Relaxed structures: I41/amd Zr9S2(110) on I4/mcm Ta2B(101)

1 cell of Zr9S2(110) on 6 of Ta2B(101), with [1-1-1] along [010]; the film is strained by +3.0% and −4.5% in the plane and +1.0% along its normal. The learned potential PET-MAD placed the film on the substrate, for up to three pairs of terminations. DFT then relaxed up to 6 Å on each side of the interface, with the rest of the substrate held and the rest of the film rigid, and the same atoms of each slab alone.

The strained slab of I41/amd Zr9S2(110) alone (16 S and 72 Zr atoms), relaxed in r2SCAN+rVV10:
88
Lattice="-7.0076 9.1642 0 -7.2364 -9.1642 0 0 0 26.88" pbc="T T F"
Zr -9.906 -4.912 6.923
Zr -2.304 -0.586 6.924
S -9.608 1.835 7.002
S -3.036 -2.929 7.213
S -9.178 -2.569 7.212
Zr -13.266 -0.637 7.319
Zr -5.955 4.305 7.319
S -2.486 1.833 7.639
Zr -10.335 -0.406 7.737
Zr -8.882 4.076 7.741
Zr -5.234 -4.081 8.221
Zr -6.983 -1.413 8.225
Zr -7.434 -6.289 8.579
Zr -4.775 0.792 8.578
Zr -11.597 -3.014 8.723
Zr -7.621 6.681 8.723
Zr -7.976 1.454 9.092
Zr -11.239 2.213 9.094
Zr -8.489 -3.665 9.55
Zr -3.721 -1.832 9.551
Zr -1.45 0.434 9.68
Zr -3.521 3.234 9.68
Zr -12.668 -0.466 10.139
Zr -6.548 4.135 10.14
S -6.105 -2.748 10.342
S -6.527 -7.342 10.729
Zr -9.617 -0.6 10.689
S -5.683 1.846 10.728
Zr -9.601 4.27 10.691
S -5.989 6.417 11.042
Zr -5.622 -5.032 11.207
Zr -6.586 -0.463 11.209
Zr -8.683 -5.942 11.718
Zr -3.524 0.447 11.718
Zr -10.882 -3.694 11.889
Zr -8.334 7.363 11.889
Zr -11.21 1.485 12.232
Zr -8.012 2.184 12.235
Zr -7.707 -3.105 12.659
Zr -4.502 -2.394 12.662
Zr -7.37 -8.26 13.027
Zr -4.836 2.763 13.023
Zr -12.19 -1.391 13.188
Zr -7.024 5.063 13.188
Zr -9.14 -0.475 13.656
Zr -10.078 4.148 13.658
S -2.485 1.841 13.852
Zr -6.142 -5.204 14.201
S -10.031 -2.753 14.192
S -2.179 -2.736 14.191
Zr -6.063 -0.284 14.199
S -9.609 1.836 14.527
Zr -9.186 -5.043 14.728
Zr -3.015 -0.443 14.726
Zr -4.983 5.035 15.208
Zr -6.996 7.798 15.203
Zr -11.99 0.898 15.333
Zr -7.225 2.772 15.333
Zr -4.516 -3.057 15.676
Zr -7.691 -2.436 15.672
Zr -8.133 -7.678 16.209
Zr -4.073 2.181 16.213
Zr -10.859 -1.806 16.52
Zr -8.358 5.479 16.519
Zr -8.609 0.464 16.644
Zr -10.609 3.205 16.639
Zr -6.668 -5.057 17.113
Zr -5.541 -0.433 17.114
S -5.991 6.418 17.26
S -6.503 1.832 17.65
S -12.714 1.842 17.652
Zr -9.693 -4.911 17.93
S -6.104 -2.743 17.868
Zr -2.513 -0.577 17.929
Zr -13.594 -0.46 18.201
Zr -5.625 4.131 18.209
Zr -3.783 -3.6 18.627
Zr -8.423 -1.889 18.633
Zr -10.633 0.461 18.659
Zr -8.589 3.21 18.652
Zr -7.873 -7.04 19.207
Zr -4.338 1.546 19.211
Zr -11.677 -2.483 19.417
Zr -7.545 6.145 19.419
Zr -7.379 0.631 19.746
Zr -11.827 3.043 19.746
Zr -6.899 -4.166 19.935
Zr -5.314 -1.334 19.948
